Relaxed surfaces of AlYF6 (R-3)

Miller indices refer to the conventional cell with roughly a = 5.4 Å, c = 13.7 Å. A slab's termination, or an adsorbate's site, needn't be the most stable one. Unless it was free, the lattice is the bulk crystal's, which may come from another functional.

A (01-12) slab (3 Al, 18 F and 3 Y atoms), relaxed in r2SCAN:
24
Lattice="5.4248 0 0 0 5.5634 0 0 0 27.3273" pbc="T T F"
F 2.122 2.744 7.723
F 4.475 1.371 9.336
F 4.222 4.474 9.31
Y 2.783 2.797 9.581
Al 0.015 0.022 9.916
F 1.407 1.093 10.017
F 1.142 4.242 10.011
F 4.907 0.07 11.563
F 3.08 2.839 11.884
F 1.258 1.873 13.389
F 1.703 4.398 13.371
Y 0 0.137 13.664
Al 2.712 2.919 13.664
F 4.167 3.964 13.938
F 3.721 1.439 13.956
F 2.345 2.999 15.444
F 0.518 0.204 15.764
F 4.283 1.595 17.316
F 4.018 4.744 17.31
Al 5.41 0.251 17.411
Y 2.642 3.04 17.747
F 1.203 1.363 18.017
F 0.949 4.466 17.991
F 3.303 3.093 19.604

A (10-11) slab (6 Al, 36 F and 6 Y atoms), relaxed in r2SCAN with the first 22 atoms held:
48
Lattice="5.5634 0 0 -0.2738 9.4727 0 0 0 28.6414" pbc="T T F"
F 1.049 0.565 11.738
F 3.694 5.302 11.738
F 4.094 0.327 12.097
F 1.176 5.063 12.097
F 2.714 3.053 12.445
F -0.205 7.79 12.445
Al 0 0 13.095
Al 2.645 4.736 13.095
F 5.494 1.683 13.744
F 2.576 6.42 13.744
F 4.114 4.41 14.092
F 1.195 9.146 14.092
F 1.596 4.171 14.451
F 4.241 8.908 14.451
Y 5.426 3.183 15.318
Y 2.508 7.919 15.318
F 3.694 2.195 16.185
F 0.775 6.931 16.185
F 1.176 1.956 16.544
F 3.82 6.693 16.544
F 5.359 4.683 16.892
F 2.44 9.419 16.892
F 2.319 7.747 7.207
F 0.153 3.011 7.434
Al 2.696 7.95 8.769
Al 0.429 3.002 9.052
F 1.163 1.363 9.236
F 3.404 0.009 9.339
F -0.07 4.729 9.379
F 4.028 7.068 9.375
F 1.444 7.423 9.831
F 1.93 3.477 9.892
F 4.661 2.504 10.105
Y 2.76 1.603 10.802
Y -0.14 6.236 10.887
Al 2.713 1.597 17.491
Al 5.168 6.382 17.645
F 2.633 3.243 18.132
F 4.3 1.405 18.346
F 5.159 8.09 18.378
F 0.97 6.029 18.749
F 3.959 5.685 18.845
F 2.059 0.849 18.991
Y 0.081 0.567 19.703
Y 2.146 4.506 19.757
F 0.696 2.794 20.031
F 4.767 9.345 21.445
F 3.036 4.468 21.515

A (10-14) slab (4 Al, 24 F and 4 Y atoms), relaxed in r2SCAN with the first 12 atoms held:
32
Lattice="5.4248 0 0 0 7.7704 0 0 0 26.5977" pbc="T T F"
F 3.144 2.034 11.916
Al 2.712 3.787 11.909
F 2.281 5.54 11.902
Y 2.712 7.672 11.909
F 1.276 3.437 12.946
F 4.42 7.323 13.21
F 3.717 4.039 13.388
F 1.436 0.154 13.652
F 4.994 1.557 14.682
Y 0 3.689 14.689
F 0.431 5.821 14.696
Al 0 7.574 14.689
F 0.295 0.087 7.574
F 3.736 4.212 7.972
Y 5.326 3.932 9.149
Al 5.4 0.023 9.197
F 5.016 1.785 9.27
F 0.403 6.041 9.313
F 3.906 7.451 10.066
F 1.728 3.551 10.426
F 1.122 0.318 10.504
F 4.189 4.158 10.943
F 3.948 7.204 15.655
F 1.591 3.273 16.094
F 0.984 0.04 16.171
F 4.231 3.911 16.531
F 3.121 1.806 17.327
F 2.31 5.321 17.285
Al 2.737 3.568 17.401
Y 2.811 7.429 17.448
F 4.401 7.15 18.626
F 2.418 3.505 19.023
